Relaxed crystal structures

CdGa2SnN4 (I-42m), relaxed in r2SCAN:
{"group": "I-42m", "cell": {"a": 4.735, "c": 9.499}, "sites": [["Cd", "2a", 0, 0, 0], ["Ga", "4d", 0, 0.5, 0.25], ["Sn", "2b", 0, 0, 0.5], ["N", "8i", 0.2349, 0.2349, 0.3595]]}

CdSnN2 (Pna21), relaxed in r2SCAN:
{"group": "Pna2_1", "cell": {"a": 6.067, "b": 7.177, "c": 5.735}, "sites": [["Cd", "4a", 0.0824, 0.6241, 0], ["Sn", "4a", 0.0769, 0.1258, 0.0025], ["N", "4a", 0.0654, 0.1091, 0.3622], ["N", "4a", 0.0979, 0.6411, 0.3972]]}
